Relaxed structures from a DFT study of NH2NH adsorbed on Hf/N-terminated HfN(100)

They can include metastable forms and reference structures, such as a clean host or a free molecule. Learned potentials proposed many of the starting structures, and made any amorphous part.

A slab (H3Hf40N42), relaxed in rev-vdW-DF2 with the first 40 atoms held:
85
Lattice="10.1277 0 0 0 10.1277 0 0 0 22.5" pbc="T T F"
N 0.01 0 6
Hf 5.074 0 6
N 3.048 1.013 6
Hf 8.112 1.013 6
Hf 1.023 2.026 6
N 6.087 2.026 6
Hf 4.061 3.038 6
N 9.125 3.038 6
N 2.035 4.051 6
Hf 7.099 4.051 6
Hf 0.01 5.064 6
N 5.074 5.064 6
Hf 3.048 6.077 6
N 8.112 6.077 6
N 1.023 7.089 6
Hf 6.087 7.089 6
N 4.061 8.102 6
Hf 9.125 8.102 6
Hf 2.035 9.115 6
N 7.099 9.115 6
Hf 0.01 0 8.265
N 5.074 0 8.265
Hf 3.048 1.013 8.265
N 8.112 1.013 8.265
N 1.023 2.026 8.265
Hf 6.087 2.026 8.265
N 4.061 3.038 8.265
Hf 9.125 3.038 8.265
Hf 2.035 4.051 8.265
N 7.099 4.051 8.265
N 0.01 5.064 8.265
Hf 5.074 5.064 8.265
N 3.048 6.077 8.265
Hf 8.112 6.077 8.265
Hf 1.023 7.089 8.265
N 6.087 7.089 8.265
Hf 4.061 8.102 8.265
N 9.125 8.102 8.265
N 2.035 9.115 8.265
Hf 7.099 9.115 8.265
N 0.013 0 10.549
Hf 8.114 1.021 10.527
Hf 1.026 2.019 10.531
Hf 4.073 3.051 10.531
Hf 7.081 4.058 10.53
Hf 0.008 5.059 10.525
Hf 3.071 6.078 10.514
Hf 6.066 7.078 10.514
Hf 9.125 8.108 10.523
Hf 2.047 9.11 10.539
Hf 5.065 10.119 10.537
N 3.052 1.017 10.563
N 6.085 2.024 10.563
N 9.121 3.041 10.554
N 2.039 4.056 10.558
N 5.073 5.064 10.596
N 8.105 6.082 10.557
N 1.031 7.083 10.558
N 4.062 8.099 10.575
N 7.094 9.108 10.559
Hf 0.012 0 12.712
Hf 3.047 1.005 12.72
Hf 6.091 2.019 12.719
Hf 9.127 3.039 12.71
Hf 2.024 4.047 12.706
N 3.011 6.074 12.741
Hf 8.121 6.08 12.705
Hf 1.007 7.094 12.704
N 6.12 7.109 12.739
Hf 7.114 9.127 12.705
N 4.054 3.04 12.848
N 7.099 4.057 12.849
Hf 4.069 8.076 12.808
N 9.122 8.104 12.85
N 8.115 1.018 12.854
N 1.026 2.022 12.856
N 0.01 5.063 12.851
Hf 5.072 5.066 12.933
N 2.037 9.102 12.869
N 5.082 10.12 12.867
N 4.838 5.763 14.947
N 4.397 7.144 15.055
H 3.528 7.195 15.608
H 5.102 7.7 15.563
H 5.005 5.38 15.88

A slab (H3Hf40N42), relaxed in rev-vdW-DF2 with the first 40 atoms held:
85
Lattice="10.1277 0 0 0 10.1277 0 0 0 22.5" pbc="T T F"
N 0.01 0 6
Hf 5.074 0 6
N 3.048 1.013 6
Hf 8.112 1.013 6
Hf 1.023 2.026 6
N 6.087 2.026 6
Hf 4.061 3.038 6
N 9.125 3.038 6
N 2.035 4.051 6
Hf 7.099 4.051 6
Hf 0.01 5.064 6
N 5.074 5.064 6
Hf 3.048 6.077 6
N 8.112 6.077 6
N 1.023 7.089 6
Hf 6.087 7.089 6
N 4.061 8.102 6
Hf 9.125 8.102 6
Hf 2.035 9.115 6
N 7.099 9.115 6
Hf 0.01 0 8.265
N 5.074 0 8.265
Hf 3.048 1.013 8.265
N 8.112 1.013 8.265
N 1.023 2.026 8.265
Hf 6.087 2.026 8.265
N 4.061 3.038 8.265
Hf 9.125 3.038 8.265
Hf 2.035 4.051 8.265
N 7.099 4.051 8.265
N 0.01 5.064 8.265
Hf 5.074 5.064 8.265
N 3.048 6.077 8.265
Hf 8.112 6.077 8.265
Hf 1.023 7.089 8.265
N 6.087 7.089 8.265
Hf 4.061 8.102 8.265
N 9.125 8.102 8.265
N 2.035 9.115 8.265
Hf 7.099 9.115 8.265
Hf 8.112 1.024 10.53
Hf 1.022 2.016 10.533
Hf 4.069 3.046 10.537
N 9.12 3.042 10.549
Hf 7.083 4.057 10.541
Hf 0.007 5.056 10.521
Hf 3.061 6.078 10.511
Hf 6.071 7.086 10.493
Hf 9.129 8.11 10.521
Hf 2.049 9.109 10.54
N 0.012 10.124 10.55
Hf 5.063 10.118 10.539
N 3.049 1.014 10.566
N 6.085 2.023 10.566
N 2.037 4.052 10.561
N 5.07 5.069 10.603
N 8.107 6.082 10.558
N 1.028 7.083 10.561
N 4.065 8.096 10.602
N 7.098 9.114 10.559
Hf 0.01 0.005 12.709
Hf 3.048 0.996 12.727
Hf 6.084 2.038 12.726
Hf 9.121 3.036 12.709
Hf 2.018 4.033 12.709
N 2.969 6.049 12.73
Hf 8.115 6.08 12.705
Hf 1.006 7.09 12.707
N 6.167 7.118 12.665
Hf 7.112 9.12 12.705
N 0.004 5.061 12.846
N 9.123 8.104 12.847
N 8.108 1.018 12.858
N 1.023 2.018 12.86
N 4.058 3.051 12.861
N 7.086 4.068 12.867
Hf 5.053 5.128 12.854
Hf 4.086 8.039 12.852
N 2.048 9.097 12.863
N 5.078 10.114 12.866
N 4.601 6.594 14.657
H 3.761 6.318 15.189
N 5.677 6.95 15.57
H 5.888 6.155 16.185
H 5.373 7.718 16.181
